Relaxed point defects in Ta3Rb3W13S32 (P-6)

Each is one defect in a periodic cell, named by the atoms that it adds and removes. Nearby atoms may have rearranged, and its site needn't be the most stable one. Unless it was free, the lattice is the bulk crystal's, which may come from another functional.

One Ta vacancy (Rb6S64Ta5W26, charge -1, atomic moments summing to 1.7 μB), relaxed in r2SCAN+rVV10:
101
Lattice="6.406 -11.0954 0 -6.406 -11.0954 0 0 0 -17.2399" pbc="T T T"
W 0.045 -11.174 -17.236
W -1.611 -8.285 -17.233
S 0.09 -20.399 -15.695
S 1.615 -17.559 -15.681
S -1.571 -17.548 -15.693
S -3.18 -14.772 -15.71
S 0.041 -14.831 -15.678
S 3.181 -14.839 -15.675
S -4.847 -12.091 -15.734
S -1.495 -12.1 -15.702
S 1.641 -12.065 -15.68
S 4.797 -12.012 -15.688
S -0.026 -9.294 -15.702
S 3.185 -9.289 -15.685
S -3.179 -9.152 -15.694
S -1.582 -6.461 -15.678
S 1.616 -6.499 -15.704
S 0.035 -3.766 -15.682
Rb -3.109 -11.053 -13.067
Rb 3.32 -7.432 -12.975
Rb -1.597 -2.809 -12.976
S 0.072 -20.362 -10.193
S 1.641 -17.581 -10.176
S -1.549 -17.54 -10.176
S -3.155 -14.807 -10.176
S 0.042 -14.808 -10.181
S 3.201 -14.832 -10.178
S -4.791 -12.058 -10.185
S -1.522 -12.057 -10.181
S 1.64 -12.041 -10.178
S 4.839 -11.997 -10.18
S 0.035 -9.262 -10.175
S 3.207 -9.282 -10.181
S -3.155 -9.217 -10.181
S -1.561 -6.484 -10.176
S 1.637 -6.489 -10.161
S 0.073 -3.74 -10.183
Ta -1.555 -19.433 -8.621
W -3.167 -16.639 -8.621
W 0.064 -16.635 -8.62
W -4.747 -13.897 -8.621
W -1.551 -13.904 -8.62
W 1.617 -13.876 -8.62
W -6.362 -11.099 -8.621
Ta -3.158 -11.109 -8.621
W 0.06 -11.106 -8.621
W 3.22 -11.118 -8.621
W -4.765 -8.316 -8.621
W -1.546 -8.321 -8.621
W 1.625 -8.339 -8.621
W -3.168 -5.582 -8.62
W 0.033 -5.575 -8.621
Ta -1.562 -2.789 -8.621
S 1.641 -17.581 -7.065
S -1.549 -17.54 -7.065
S -3.155 -14.806 -7.065
S 0.042 -14.808 -7.06
S 3.201 -14.832 -7.063
S -4.791 -12.058 -7.057
S -1.522 -12.057 -7.06
S 1.64 -12.041 -7.063
S 4.839 -11.997 -7.062
S 0.035 -9.262 -7.067
S 3.207 -9.282 -7.061
S -3.155 -9.217 -7.061
S -1.561 -6.484 -7.066
S 1.637 -6.488 -7.08
S 0.074 -3.74 -7.058
S 0.072 -20.363 -7.049
Rb 3.319 -7.431 -4.269
Rb -1.584 -2.8 -4.269
Rb -3.102 -11.045 -4.175
S 0.09 -20.392 -1.558
S 1.618 -17.562 -1.562
S -1.569 -17.548 -1.555
S 0.042 -14.83 -1.567
S 3.178 -14.842 -1.572
S -4.881 -12.112 -1.57
S 1.634 -12.062 -1.56
S 4.785 -12.013 -1.565
S 3.181 -9.288 -1.559
S -1.585 -6.47 -1.561
S 0.028 -3.776 -1.572
S -3.175 -14.776 -1.546
S -1.505 -12.094 -1.526
S -0.031 -9.296 -1.53
S -3.179 -9.174 -1.521
S 1.614 -6.503 -1.541
Ta -1.566 -19.449 -0.004
W -3.189 -16.633 -0.005
W 0.043 -16.643 -0.003
W -1.52 -13.898 -0.003
W 1.61 -13.896 -0.002
W 3.193 -11.129 -0.003
W 1.587 -8.356 0
W -4.743 -8.279 0
W -3.191 -5.572 -0.001
W 0.01 -5.588 -0.002
Ta -1.597 -2.807 -0.006
W 1.581 -2.797 -0.015
W 0.014 -0.075 -0.014

One interstitial Ta atom (Rb6S64Ta7W26, charge -4, atomic moments summing to 1.8 μB), relaxed in r2SCAN+rVV10:
103
Lattice="6.406 -11.0954 0 -6.406 -11.0954 0 0 0 -17.2399" pbc="T T T"
S 3.156 -14.906 -15.759
S -1.594 -6.536 -15.77
S 1.537 -6.532 -15.778
S 0.031 -3.867 -15.809
S 0.002 -20.44 -15.701
S -1.611 -17.6 -15.713
S 1.594 -17.648 -15.72
S -3.196 -14.869 -15.696
S -0.005 -14.876 -15.713
S -4.849 -12.149 -15.697
S -1.578 -12.143 -15.704
S 1.59 -12.127 -15.711
S 4.791 -12.124 -15.72
S -0.012 -9.354 -15.682
S 3.147 -9.357 -15.694
S -3.222 -9.281 -15.707
Rb 3.294 -7.44 -12.987
Rb -1.621 -4.126 -12.976
Rb -1.821 -10.332 -12.947
S 0.034 -20.315 -10.174
S -1.598 -17.492 -10.154
S -3.201 -14.765 -10.152
S -0.005 -14.764 -10.159
S -4.814 -12.007 -10.164
S -1.568 -12.028 -10.15
S 1.621 -11.991 -10.22
S 4.802 -11.976 -10.168
S 3.162 -9.235 -10.165
S -1.557 -6.425 -10.237
S 1.613 -17.519 -10.144
S 3.142 -14.818 -10.12
S -3.191 -9.16 -10.149
S -0.036 -9.226 -10.119
S 1.585 -6.442 -10.142
S 0.035 -3.694 -10.142
W 0.008 -22.156 -8.608
Ta -1.599 -19.39 -8.604
W 1.599 -19.355 -8.598
W -3.223 -16.595 -8.594
W 0.016 -16.581 -8.598
W -1.593 -13.87 -8.595
W -4.78 -13.844 -8.59
W 1.546 -13.769 -8.602
Ta 4.798 -13.847 -8.591
Ta -3.189 -11.064 -8.594
W 0.072 -11.135 -8.6
W 3.172 -11.086 -8.611
W 1.584 -8.285 -8.6
W -1.607 -8.162 -8.584
W -3.111 -5.621 -8.583
W -0.029 -5.551 -8.577
S 3.133 -14.813 -7.063
S 4.8 -11.946 -7.05
S -0.018 -9.228 -7.078
S 0.035 -20.321 -7.034
S -1.6 -17.492 -7.046
S 1.601 -17.526 -7.038
S -3.199 -14.766 -7.032
S -0.002 -14.763 -7.037
S -4.821 -12 -7.03
S -1.566 -12.023 -7.037
S 1.629 -11.989 -6.985
S -3.201 -9.164 -7.037
S 3.157 -9.238 -7.048
S 1.596 -6.452 -7.032
S 0.031 -3.692 -7.021
S -1.546 -6.419 -6.91
Rb 4.562 -13.744 -4.352
Rb -1.617 -10.066 -4.306
Rb 4.64 -8.217 -4.281
Ta -0.024 -5.746 -3.13
S 1.683 -6.62 -1.885
S -1.709 -6.622 -1.797
S 0.019 -3.782 -1.784
S 0.005 -20.439 -1.588
S 1.555 -17.665 -1.604
S -1.625 -17.587 -1.563
S -3.199 -14.878 -1.622
S -0.02 -14.882 -1.6
S 3.129 -14.912 -1.634
S -4.833 -12.132 -1.594
S -1.586 -12.128 -1.586
S 1.586 -12.106 -1.595
S 4.781 -12.05 -1.598
S 3.126 -9.357 -1.571
S -3.211 -9.305 -1.558
S -0.002 -9.334 -1.595
W -0.036 -5.689 -0.15
W -3.233 -5.658 -0.07
Ta -1.617 -2.887 -0.09
W 0.01 -16.704 -0.026
W -1.602 -13.983 -0.034
W 1.558 -13.95 -0.048
Ta -3.222 -11.196 -0.013
W 0.009 -11.188 -0.023
W 3.169 -11.202 -0.02
W -4.83 -8.382 -0.027
W -1.554 -8.416 -0.006
W 1.529 -8.422 -0.007
Ta 4.771 -8.403 -0.022
W 3.166 -5.562 -0.016
W 1.66 -2.894 -0.033
W -0.013 -0.094 -0.029

One interstitial S atom (Rb6S65Ta6W26, charge +1, atomic moments summing to 0.7 μB), loosely relaxed in r2SCAN+rVV10:
103
Lattice="6.406 -11.0954 0 -6.406 -11.0954 0 0 0 -17.2399" pbc="T T T"
Ta -1.579 -2.76 -17.21
W -4.722 -14.001 -17.144
W 6.325 -10.984 -17.137
Ta -3.23 -11.111 -16.991
S -1.593 -17.54 -15.802
S 3.145 -9.251 -15.771
S 1.616 -6.515 -15.777
S -0.101 -20.123 -15.692
S 1.593 -17.515 -15.716
S -3.067 -15.008 -15.706
S 0.038 -14.829 -15.713
S 3.153 -14.81 -15.708
S 1.605 -12.027 -15.714
S 0.015 -9.239 -15.728
S -1.594 -6.467 -15.724
S 0.02 -3.806 -15.666
S -1.459 -12.098 -15.632
S 4.71 -11.974 -15.648
S -3.188 -9.091 -15.623
S -4.253 -12.85 -15.056
S -5.248 -11.124 -15.067
Rb -1.731 -10.306 -12.873
Rb 3.582 -7.561 -12.918
Rb -1.688 -4.335 -12.877
S 0.023 -20.354 -10.21
S 1.597 -17.564 -10.194
S -1.584 -17.517 -10.183
S -3.198 -14.794 -10.196
S -0.001 -14.794 -10.199
S 3.145 -14.803 -10.179
S -1.57 -12.061 -10.184
S -4.828 -12.035 -10.209
S 1.597 -12.027 -10.193
S 4.8 -11.997 -10.208
S 3.163 -9.28 -10.191
S -3.214 -9.202 -10.191
S -0.003 -9.247 -10.178
S -1.602 -6.471 -10.183
S 1.605 -6.478 -10.186
S 0.044 -3.715 -10.193
W 1.588 -19.393 -8.637
W 3.187 -16.658 -8.634
W -3.21 -16.622 -8.637
W 0.028 -16.616 -8.635
W -4.778 -13.87 -8.639
W -1.594 -13.906 -8.636
W 1.562 -13.857 -8.632
Ta 4.805 -13.864 -8.636
Ta -3.211 -11.098 -8.637
W 0.019 -11.101 -8.634
W 3.187 -11.118 -8.637
W 6.405 -11.095 -8.637
W -1.597 -8.31 -8.635
W 1.587 -8.322 -8.634
Ta 4.808 -8.326 -8.638
W 0.006 -5.559 -8.639
S 0.022 -20.353 -7.066
S 1.596 -17.566 -7.078
S -1.584 -17.519 -7.091
S -3.2 -14.794 -7.078
S -0.003 -14.796 -7.069
S 3.15 -14.805 -7.085
S -1.569 -12.061 -7.088
S -4.829 -12.036 -7.065
S 1.599 -12.025 -7.075
S 4.801 -11.996 -7.065
S 3.166 -9.283 -7.085
S -3.215 -9.2 -7.083
S -0.008 -9.249 -7.084
S -1.6 -6.469 -7.088
S 1.602 -6.474 -7.091
S 0.047 -3.715 -7.086
Rb -1.948 -10.414 -4.356
Rb 3.462 -7.527 -4.41
Rb -1.609 -4.282 -4.372
S -1.563 -17.507 -1.677
S 3.129 -9.311 -1.658
S 0.05 -20.359 -1.593
S 1.628 -17.569 -1.605
S -3.188 -14.78 -1.582
S 0.011 -14.77 -1.613
S 3.2 -14.783 -1.563
S 1.573 -12.035 -1.597
S -0.056 -9.279 -1.593
S -1.616 -6.492 -1.586
S 1.564 -6.491 -1.645
S -1.674 -12.025 -1.457
S 4.839 -11.988 -1.541
S -3.236 -9.313 -1.458
S 0.067 -3.69 -1.534
S -4.839 -12.044 -1.286
W 0.039 -16.615 -0.076
W 1.569 -8.336 -0.087
Ta 4.761 -8.302 -0.129
W 3.203 -5.581 -0.114
W 1.579 -19.353 0
W -1.566 -13.935 -0.004
W 1.579 -13.859 -0.035
W 0.017 -11.104 -0.012
W 3.165 -11.11 -0.045
W -1.599 -8.313 -0.009
W -3.205 -5.556 -0.034
W 0.001 -5.582 -0.046

Rb in place of one S atom (Rb7S63Ta6W26, charge +1), relaxed in r2SCAN+rVV10:
102
Lattice="6.406 -11.0954 0 -6.406 -11.0954 0 0 0 -17.2399" pbc="T T T"
W 0.008 -22.17 -17.217
Ta -1.593 -19.396 -17.176
W -3.202 -16.614 -17.182
W 0.041 -16.6 -17.161
W -4.76 -13.866 -17.212
W -1.57 -13.868 -17.174
W 1.576 -13.829 -17.181
Ta -3.17 -11.069 -17.216
W 3.178 -11.072 -17.216
W -4.769 -8.281 -17.176
W -3.19 -5.56 -17.177
W 0.029 -5.579 -17.224
Ta -1.586 -2.754 -17.202
S -4.823 -12.027 -15.671
S -1.513 -11.949 -15.655
S 1.579 -11.936 -15.664
S 3.096 -9.245 -15.65
S -1.53 -6.525 -15.669
S 1.578 -6.53 -15.668
S 0.061 -3.726 -15.665
S 0.061 -20.353 -15.632
S 1.627 -17.553 -15.611
S -1.592 -17.498 -15.62
S -3.192 -14.769 -15.629
S 0.016 -14.763 -15.607
S 3.178 -14.781 -15.64
S 4.798 -11.964 -15.646
S -3.087 -9.201 -15.648
Rb 0.429 -9.348 -13.543
Rb -1.464 -19.312 -12.922
Rb -3.364 -11.297 -12.921
Rb -1.63 -4.362 -12.927
S 3.148 -9.242 -10.251
S 0.033 -20.346 -10.228
S -1.609 -17.489 -10.235
S 1.59 -17.544 -10.238
S -3.214 -14.765 -10.232
S -0.011 -14.768 -10.247
S 3.146 -14.779 -10.225
S -4.859 -12.028 -10.207
S -1.574 -12.021 -10.236
S 1.591 -11.998 -10.24
S 4.793 -11.973 -10.24
S -3.208 -9.185 -10.239
S -0.024 -9.222 -10.214
S 1.592 -6.451 -10.23
S -1.606 -6.448 -10.218
S 0.037 -3.694 -10.216
Ta -1.61 -19.393 -8.685
W 1.592 -19.37 -8.675
W -3.224 -16.599 -8.681
W 0.014 -16.594 -8.686
W 3.18 -16.634 -8.678
W -4.789 -13.857 -8.655
W -1.603 -13.875 -8.682
W 1.557 -13.833 -8.682
Ta 4.794 -13.842 -8.667
Ta -3.215 -11.073 -8.669
W 0.011 -11.075 -8.678
W 3.178 -11.085 -8.683
W 6.386 -11.075 -8.653
W -1.607 -8.285 -8.671
W 1.578 -8.292 -8.679
W 0 -5.54 -8.669
S 0.013 -20.319 -7.102
S -1.597 -17.495 -7.138
S 1.585 -17.538 -7.124
S -3.198 -14.775 -7.114
S -0.01 -14.771 -7.121
S 3.137 -14.785 -7.126
S -4.835 -12.015 -7.089
S -1.571 -12.035 -7.128
S 1.592 -12 -7.124
S 4.778 -11.971 -7.095
S -3.218 -9.178 -7.117
S -0.014 -9.225 -7.127
S 3.156 -9.247 -7.129
S 1.601 -6.457 -7.123
S -1.613 -6.443 -7.122
S 0.031 -3.7 -7.108
Rb -2.018 -10.435 -4.34
Rb 3.729 -7.607 -4.336
Rb -1.652 -4.106 -4.326
S 0.015 -9.231 -1.615
S 0.047 -20.312 -1.512
S -1.568 -17.501 -1.477
S 1.613 -17.546 -1.482
S -3.162 -14.783 -1.503
S 0.014 -14.78 -1.489
S 3.158 -14.8 -1.489
S -4.81 -12.021 -1.54
S -1.527 -12.039 -1.52
S 1.592 -12.011 -1.533
S 4.803 -11.975 -1.536
S -3.175 -9.166 -1.521
S 3.181 -9.235 -1.53
S -1.6 -6.473 -1.524
S 1.643 -6.479 -1.533
S 0.057 -3.711 -1.525
W 0.039 -11.001 -0.024
W -1.5 -8.333 -0.019
W 1.543 -8.337 -0.028

Ta in place of one S atom (Rb6S63Ta7W26, charge +1), relaxed in r2SCAN+rVV10:
102
Lattice="6.406 -11.0954 0 -6.406 -11.0954 0 0 0 -17.2399" pbc="T T T"
Ta -1.603 -19.411 -17.185
W -3.208 -16.624 -17.184
W 0.034 -16.611 -17.153
W -4.773 -13.879 -17.171
W 1.576 -13.838 -17.152
W -6.396 -11.086 -17.18
Ta -3.195 -11.097 -17.2
W 3.185 -11.11 -17.201
W 0.048 -10.969 -17.19
W -4.782 -8.294 -17.187
W -3.192 -5.579 -17.178
W 0.008 -5.558 -17.23
Ta -1.597 -2.773 -17.162
W -1.571 -13.866 -17.148
S 3.051 -9.255 -15.679
S -3.097 -9.203 -15.671
S 0.048 -20.342 -15.619
S 1.62 -17.572 -15.615
S -1.6 -17.52 -15.62
S -3.188 -14.792 -15.609
S 0.012 -14.777 -15.586
S 3.168 -14.826 -15.611
S -4.825 -12.04 -15.622
S -1.526 -11.953 -15.617
S 1.598 -11.952 -15.616
S 4.799 -11.968 -15.617
S -1.513 -6.55 -15.632
S 1.549 -6.543 -15.647
S 0.047 -3.748 -15.628
Ta 0.059 -8.732 -15.454
Rb -3.212 -11.166 -12.866
Rb 4.762 -8.263 -12.881
Rb -1.645 -2.86 -12.869
S 0.03 -20.384 -10.212
S 1.593 -17.589 -10.21
S -1.607 -17.538 -10.202
S -3.212 -14.818 -10.203
S -0.005 -14.818 -10.214
S 3.15 -14.844 -10.196
S -4.851 -12.077 -10.2
S -1.566 -12.075 -10.205
S 1.594 -12.053 -10.206
S 4.79 -12.006 -10.2
S -0.015 -9.271 -10.204
S 3.146 -9.291 -10.208
S -3.205 -9.223 -10.209
S -1.605 -6.492 -10.203
S 1.592 -6.503 -10.199
S 0.031 -3.755 -10.197
W 1.591 -19.415 -8.65
W 0.019 -16.643 -8.654
W -1.601 -13.926 -8.652
W 0.014 -11.119 -8.652
W -1.597 -8.329 -8.652
W 1.575 -8.342 -8.65
Ta 4.797 -8.346 -8.652
W 1.565 -13.886 -8.646
Ta -3.212 -11.122 -8.649
W 3.169 -11.128 -8.646
W -3.217 -5.595 -8.648
W -0.008 -5.592 -8.644
W 3.181 -5.553 -8.65
Ta -1.61 -2.802 -8.64
W 1.613 -2.811 -8.636
W -0.005 -0.019 -8.636
S 0.019 -20.368 -7.078
S 1.59 -17.59 -7.094
S -1.594 -17.544 -7.106
S -3.202 -14.822 -7.089
S -0.008 -14.822 -7.089
S 3.149 -14.846 -7.089
S -4.832 -12.064 -7.07
S -1.572 -12.082 -7.103
S 1.589 -12.052 -7.089
S 4.787 -12.006 -7.082
S -0.014 -9.272 -7.099
S 3.156 -9.291 -7.091
S -3.215 -9.225 -7.099
S -1.61 -6.497 -7.092
S 1.593 -6.502 -7.098
S 0.028 -3.756 -7.079
Rb -1.933 -10.417 -4.359
Rb 3.49 -7.477 -4.353
Rb -1.634 -2.828 -4.343
S 0.007 -9.234 -1.657
S -3.265 -9.251 -1.574
S 3.256 -9.318 -1.587
S -1.601 -6.385 -1.577
S 1.62 -6.366 -1.585
S 0.036 -20.338 -1.501
S -1.572 -17.508 -1.48
S 1.603 -17.549 -1.483
S -3.16 -14.773 -1.472
S 0.01 -14.775 -1.465
S 3.151 -14.81 -1.469
S -4.829 -12.05 -1.505
S -1.538 -12.027 -1.476
S 1.599 -12.016 -1.49
S 4.819 -12.001 -1.496
S 0.041 -3.69 -1.498
W 1.622 -8.278 -0.156
W -1.594 -8.285 -0.123

S in place of one Ta atom (Rb6S65Ta5W26, charge +1), relaxed in r2SCAN+rVV10:
102
Lattice="6.406 -11.0954 0 -6.406 -11.0954 0 0 0 -17.2399" pbc="T T T"
S 0.065 -20.394 -15.676
S 1.626 -17.569 -15.676
S -1.56 -17.549 -15.693
S -3.183 -14.803 -15.691
S 0.047 -14.833 -15.671
S 3.185 -14.848 -15.68
S -4.848 -12.096 -15.72
S -1.485 -12.132 -15.697
S 1.65 -12.063 -15.67
S 4.797 -12.02 -15.681
S 0.031 -9.268 -15.682
S 3.198 -9.289 -15.679
S -3.201 -9.157 -15.696
S -1.568 -6.476 -15.671
S 1.633 -6.501 -15.698
S 0.041 -3.776 -15.678
Rb -3.199 -11.102 -12.886
Rb 3.351 -7.436 -12.872
Rb -1.61 -2.82 -12.88
S 0.059 -20.355 -10.196
S 1.629 -17.574 -10.178
S -1.555 -17.529 -10.173
S -3.166 -14.801 -10.179
S 0.03 -14.8 -10.183
S 3.185 -14.828 -10.175
S -4.811 -12.056 -10.18
S -1.531 -12.052 -10.179
S 1.627 -12.035 -10.181
S 4.825 -11.989 -10.18
S 0.023 -9.255 -10.177
S 3.194 -9.28 -10.178
S -3.167 -9.207 -10.179
S -1.573 -6.478 -10.178
S 1.624 -6.482 -10.162
S 0.063 -3.738 -10.183
Ta -1.567 -19.427 -8.622
W -3.179 -16.631 -8.622
W 0.056 -16.626 -8.622
W -4.758 -13.896 -8.622
W -1.563 -13.901 -8.622
W 1.601 -13.868 -8.622
W -6.379 -11.09 -8.622
Ta -3.172 -11.102 -8.622
W 0.05 -11.098 -8.622
W 3.205 -11.115 -8.622
W -4.78 -8.308 -8.622
W -1.555 -8.313 -8.622
W 1.611 -8.332 -8.622
W -3.18 -5.579 -8.622
W 0.02 -5.57 -8.622
Ta -1.574 -2.784 -8.622
S 1.629 -17.574 -7.066
S -1.555 -17.529 -7.071
S -3.166 -14.801 -7.065
S 0.03 -14.8 -7.061
S 3.185 -14.828 -7.068
S -4.812 -12.056 -7.064
S -1.531 -12.052 -7.064
S 1.627 -12.035 -7.063
S 4.825 -11.989 -7.063
S 0.023 -9.255 -7.067
S 3.194 -9.28 -7.065
S -3.167 -9.207 -7.065
S -1.573 -6.478 -7.066
S 1.624 -6.482 -7.082
S 0.063 -3.737 -7.061
S 0.059 -20.355 -7.048
Rb -3.203 -11.101 -4.359
Rb 3.351 -7.436 -4.371
Rb -1.611 -2.82 -4.363
S 0.065 -20.394 -1.565
S 1.626 -17.57 -1.565
S -3.183 -14.803 -1.551
S 0.047 -14.833 -1.571
S 3.185 -14.848 -1.562
S 1.65 -12.063 -1.571
S 4.797 -12.02 -1.56
S 0.031 -9.268 -1.559
S 3.198 -9.289 -1.563
S -1.568 -6.476 -1.57
S 0.041 -3.776 -1.564
S -1.56 -17.549 -1.549
S -4.848 -12.096 -1.521
S -1.487 -12.13 -1.543
S -3.201 -9.16 -1.543
S 1.633 -6.501 -1.543
Ta -1.563 -19.455 -0.001
W 1.598 -19.372 0
W -3.182 -16.638 -0.001
W 0.058 -16.643 -0.001
W -1.535 -13.965 -0.001
W 1.607 -13.891 -0.001
W 0.102 -11.151 0
W 3.197 -11.127 -0.001
S -2.476 -10.711 -0.003
W -1.558 -8.27 0
W 1.625 -8.346 -0.001
W -3.177 -5.594 -0.001
W 0.019 -5.601 -0.001
Ta -1.588 -2.812 -0.001
W 1.605 -2.808 -0.001
W 0.02 -0.061 0

S in place of one W atom (Rb6S65Ta6W25, charge +2), loosely relaxed in r2SCAN+rVV10:
102
Lattice="6.406 -11.0954 0 -6.406 -11.0954 0 0 0 -17.2399" pbc="T T T"
S 0.022 -20.296 -15.657
S 1.624 -17.582 -15.673
S -1.565 -17.541 -15.67
S -3.149 -14.865 -15.667
S 3.142 -14.875 -15.678
S 0.007 -14.842 -15.668
S -4.757 -12.156 -15.671
S -1.557 -12.104 -15.676
S 1.537 -12.09 -15.668
S 4.664 -12.061 -15.665
S 0.013 -9.278 -15.69
S 3.192 -9.337 -15.708
S -3.183 -9.222 -15.676
S -1.577 -6.496 -15.68
S 1.612 -6.512 -15.696
S 0.052 -3.727 -15.707
Rb 4.771 -13.864 -12.905
Rb -1.761 -10.309 -12.881
Rb 3.361 -7.467 -12.891
S 0.017 -20.378 -10.187
S 1.587 -17.595 -10.176
S -1.595 -17.549 -10.166
S 3.148 -14.85 -10.172
S -3.209 -14.823 -10.174
S -0.007 -14.827 -10.181
S -4.836 -12.072 -10.187
S -1.577 -12.091 -10.167
S 1.588 -12.063 -10.178
S 4.789 -12.008 -10.17
S -0.015 -9.276 -10.161
S 3.155 -9.302 -10.174
S -3.22 -9.231 -10.169
S -1.613 -6.496 -10.173
S 1.589 -6.504 -10.161
S 0.024 -3.757 -10.174
W 1.582 -19.422 -8.619
W 0.019 -16.648 -8.619
W -1.599 -13.934 -8.619
W 1.564 -13.896 -8.619
Ta -3.219 -11.128 -8.619
W 0.011 -11.135 -8.619
W 3.162 -11.135 -8.619
W 1.578 -8.351 -8.619
Ta 4.801 -8.353 -8.619
W -1.607 -8.327 -8.619
W -3.226 -5.6 -8.619
W -0.012 -5.594 -8.619
W 3.186 -5.554 -8.619
Ta -1.614 -2.8 -8.619
W 1.606 -2.813 -8.619
W 0.003 -0.022 -8.619
S 0.017 -20.378 -7.051
S 1.587 -17.595 -7.062
S -1.595 -17.549 -7.072
S 3.147 -14.85 -7.066
S -3.209 -14.823 -7.065
S -0.007 -14.827 -7.057
S -4.836 -12.072 -7.051
S -1.577 -12.091 -7.071
S 1.588 -12.062 -7.061
S 4.789 -12.008 -7.068
S -0.015 -9.276 -7.078
S 3.155 -9.302 -7.064
S -3.22 -9.231 -7.069
S -1.613 -6.496 -7.065
S 1.589 -6.504 -7.077
S 0.024 -3.757 -7.064
Rb -1.758 -10.309 -4.36
Rb 4.77 -13.865 -4.334
Rb 3.358 -7.464 -4.349
S 0.023 -20.292 -1.592
S 1.625 -17.58 -1.569
S -1.565 -17.54 -1.572
S -3.148 -14.866 -1.575
S 3.142 -14.874 -1.559
S 0.009 -14.842 -1.572
S -4.754 -12.156 -1.577
S -1.554 -12.104 -1.565
S 1.538 -12.09 -1.57
S 4.666 -12.061 -1.57
S -3.18 -9.22 -1.567
S -1.577 -6.495 -1.559
S 0.013 -9.278 -1.549
S 3.191 -9.338 -1.532
S 1.611 -6.512 -1.543
S 0.051 -3.727 -1.532
Ta -1.592 -19.378 -0.001
W 0.046 -16.655 -0.001
W -4.694 -13.966 -0.001
W -1.576 -13.952 -0.001
W 1.558 -13.914 0.001
Ta 4.731 -13.889 0.001
W 3.109 -11.224 0.002
Ta -3.14 -11.139 -0.002
W 0.003 -11.137 0
S -5.739 -10.735 -0.011
W 1.604 -8.362 0
W -4.77 -8.28 -0.002
W -1.569 -8.33 0
W -3.195 -5.613 0
W 0.01 -5.586 0
W 3.221 -5.579 -0.001

S in place of one W atom (Rb6S65Ta6W25, charge -1, atomic moments summing to 0.8 μB), relaxed in r2SCAN+rVV10:
102
Lattice="6.406 -11.0954 0 -6.406 -11.0954 0 0 0 -17.2399" pbc="T T T"
S 0.006 -20.362 -15.676
S 1.562 -17.579 -15.681
S -1.635 -17.523 -15.691
S 3.145 -14.853 -15.684
S -3.252 -14.817 -15.667
S -0.01 -14.8 -15.688
S -4.877 -12.065 -15.652
S -1.655 -12.129 -15.673
S 1.633 -12.076 -15.685
S 4.795 -11.998 -15.68
S 3.131 -9.291 -15.692
S -3.234 -9.209 -15.678
S 0.007 -9.165 -15.682
S -1.632 -6.46 -15.677
S 1.575 -6.456 -15.667
S 0.007 -3.739 -15.678
Rb 4.719 -13.908 -12.996
Rb -1.615 -10.292 -13.003
Rb 4.736 -8.263 -12.995
S 0.014 -20.374 -10.189
S 1.575 -17.585 -10.184
S -1.624 -17.539 -10.182
S -3.225 -14.814 -10.183
S -0.024 -14.817 -10.188
S 3.138 -14.838 -10.184
S -4.849 -12.063 -10.199
S -1.593 -12.073 -10.183
S 1.577 -12.047 -10.184
S 4.774 -12.002 -10.187
S -0.022 -9.262 -10.168
S 3.139 -9.279 -10.189
S -3.223 -9.228 -10.19
S -1.622 -6.489 -10.181
S 1.58 -6.493 -10.181
S 0.011 -3.747 -10.188
W 1.584 -19.413 -8.627
W 3.173 -16.682 -8.627
W -0.003 -16.643 -8.627
W -1.618 -13.919 -8.627
W 1.552 -13.884 -8.627
Ta 4.78 -13.892 -8.627
Ta -3.23 -11.118 -8.627
W -0.005 -11.12 -8.627
W 3.157 -11.119 -8.627
W 6.392 -11.117 -8.627
W -1.618 -8.325 -8.627
W 1.569 -8.327 -8.626
Ta 4.781 -8.339 -8.627
W -0.02 -5.585 -8.627
W 3.163 -5.549 -8.627
W 1.595 -2.8 -8.627
S 0.014 -20.374 -7.064
S 1.575 -17.585 -7.071
S -1.623 -17.539 -7.072
S -3.225 -14.814 -7.071
S -0.024 -14.816 -7.067
S 3.138 -14.838 -7.07
S -4.849 -12.063 -7.055
S -1.593 -12.073 -7.072
S 1.577 -12.048 -7.07
S 4.775 -12.003 -7.067
S -0.023 -9.262 -7.085
S 3.139 -9.28 -7.064
S -3.224 -9.228 -7.065
S -1.623 -6.489 -7.073
S 1.58 -6.493 -7.072
S 0.011 -3.746 -7.065
Rb 4.703 -8.239 -4.253
Rb 4.713 -13.91 -4.248
Rb -1.638 -10.305 -4.244
S 0.006 -20.362 -1.564
S 1.562 -17.579 -1.556
S 3.145 -14.853 -1.554
S -3.251 -14.816 -1.572
S -4.877 -12.064 -1.587
S -1.654 -12.128 -1.564
S 1.632 -12.076 -1.552
S 4.795 -11.998 -1.559
S -3.235 -9.209 -1.56
S 0.004 -9.168 -1.559
S -1.634 -6.46 -1.562
S 1.575 -6.455 -1.574
S 0.007 -3.738 -1.562
S -1.633 -17.522 -1.548
S -0.009 -14.8 -1.549
S 3.132 -9.292 -1.548
W 1.566 -19.403 0.001
W 3.173 -16.684 0.001
W -0.007 -16.629 0.001
W -1.656 -13.967 0.001
W 1.581 -13.879 0.002
Ta 4.782 -13.889 0.001
W 3.166 -11.151 0
Ta -3.296 -11.145 0.001
W 6.395 -11.107 0
S -0.697 -10.731 -0.002
W -1.626 -8.261 0.001
Ta 4.772 -8.334 0
W 1.598 -8.248 -0.001
W -0.026 -5.573 0
W 3.14 -5.529 0
W 1.587 -2.794 0
